Relaxed crystal structures

Rb2AsI5 (I4mm), relaxed in r2SCAN+rVV10:
{"group": "I4mm", "cell": {"a": 8.456, "c": 9.989}, "sites": [["Rb", "4b", 0, 0.5, 0], ["As", "2a", 0, 0, 0.2319], ["I", "2a", 0, 0, 0.976], ["I", "8c", 0.24, 0.24, 0.2507]]}

Rb3As2Br9 (P-3m1), relaxed in r2SCAN+rVV10:
{"group": "P-3m1", "cell": {"a": 7.509, "c": 9.232}, "sites": [["Rb", "1a", 0, 0, 0], ["Rb", "2d", "1/3", "2/3", 0.6778], ["As", "2d", "1/3", "2/3", 0.1906], ["Br", "3e", 0.5, 0, 0], ["Br", "6i", 0.171, 0.829, 0.3357]]}

Rb2NaAsCl6 (Fm-3m), relaxed in r2SCAN+rVV10:
{"group": "Fm-3m", "cell": {"a": 10.294}, "sites": [["Rb", "8c", 0.25, 0.25, 0.25], ["Na", "4b", 0.5, 0.5, 0.5], ["As", "4a", 0, 0, 0], ["Cl", "24e", 0.2409, 0, 0]]}

RbMg2AsI2 (P-4m2), relaxed in r2SCAN+rVV10:
{"group": "P-4m2", "cell": {"a": 4.45, "c": 10.468}, "sites": [["As", "1a", 0, 0, 0], ["Mg", "2g", 0, 0.5, 0.1121], ["I", "2f", 0.5, 0.5, 0.3028], ["Rb", "1d", 0, 0, 0.5]]}

RbCa2AsBr2 (P-3m1), relaxed in r2SCAN+rVV10:
{"group": "P-3m1", "cell": {"a": 4.359, "c": 11.287}, "sites": [["As", "1a", 0, 0, 0], ["Ca", "2d", "1/3", "2/3", 0.128], ["Br", "2d", "2/3", "1/3", 0.3047], ["Rb", "1b", 0, 0, 0.5]]}

RbLi4AsI2 (P4/mmm), relaxed in r2SCAN+rVV10:
{"group": "P4/mmm", "cell": {"a": 4.417, "c": 10.708}, "sites": [["As", "1a", 0, 0, 0], ["Li", "4i", 0, 0.5, 0.1229], ["I", "2h", 0.5, 0.5, 0.3057], ["Rb", "1b", 0, 0, 0.5]]}

RbCa2AsI2 (P-3m1), relaxed in r2SCAN+rVV10:
{"group": "P-3m1", "cell": {"a": 4.465, "c": 12.116}, "sites": [["As", "1a", 0, 0, 0], ["Ca", "2d", "1/3", "2/3", 0.1165], ["I", "2d", "2/3", "1/3", 0.2979], ["Rb", "1b", 0, 0, 0.5]]}

RbSr3AsI4 (P21/m), relaxed in r2SCAN:
{"group": "P2_1/m", "cell": {"a": 13.911, "b": 4.691, "c": 12.672, "beta": 106.15}, "sites": [["As", "2e", 0.1515, 0.25, 0.0466], ["Sr", "2e", 0.9498, 0.25, 0.1086], ["Sr", "2e", 0.3343, 0.25, 0.9655], ["Sr", "2e", 0.241, 0.75, 0.2142], ["I", "2e", 0.2503, 0.75, 0.775], ["I", "2e", 0.4591, 0.75, 0.1327], ["I", "2e", 0.04, 0.75, 0.3251], ["I", "2e", 0.3503, 0.25, 0.3909], ["Rb", "2e", 0.8225, 0.75, 0.4558]]}

Rb2TlAs2Cl9 (P-3m1), relaxed in r2SCAN+rVV10:
{"group": "P-3m1", "cell": {"a": 7.09, "c": 8.764}, "sites": [["Tl", "1a", 0, 0, 0], ["Rb", "2d", "1/3", "2/3", 0.6768], ["As", "2d", "1/3", "2/3", 0.1912], ["Cl", "3e", 0.5, 0, 0], ["Cl", "6i", 0.1727, 0.8273, 0.3345]]}

Rb3As2Cl9 (P63/mmc), relaxed in r2SCAN:
{"group": "P6_3/mmc", "cell": {"a": 7.219, "c": 17.885}, "sites": [["Rb", "2b", 0, 0, 0.25], ["Rb", "4f", "1/3", "2/3", 0.0902], ["As", "4f", "1/3", "2/3", 0.847], ["Cl", "6h", 0.4965, -0.007, 0.25], ["Cl", "12k", 0.8238, 0.6476, 0.0827]]}

CsRb2As2Cl9 (P-3m1), relaxed in r2SCAN+rVV10:
{"group": "P-3m1", "cell": {"a": 7.234, "c": 8.722}, "sites": [["Cs", "1a", 0, 0, 0], ["Rb", "2d", "1/3", "2/3", 0.6797], ["As", "2d", "1/3", "2/3", 0.1925], ["Cl", "3e", 0.5, 0, 0], ["Cl", "6i", 0.1771, 0.8229, 0.3383]]}
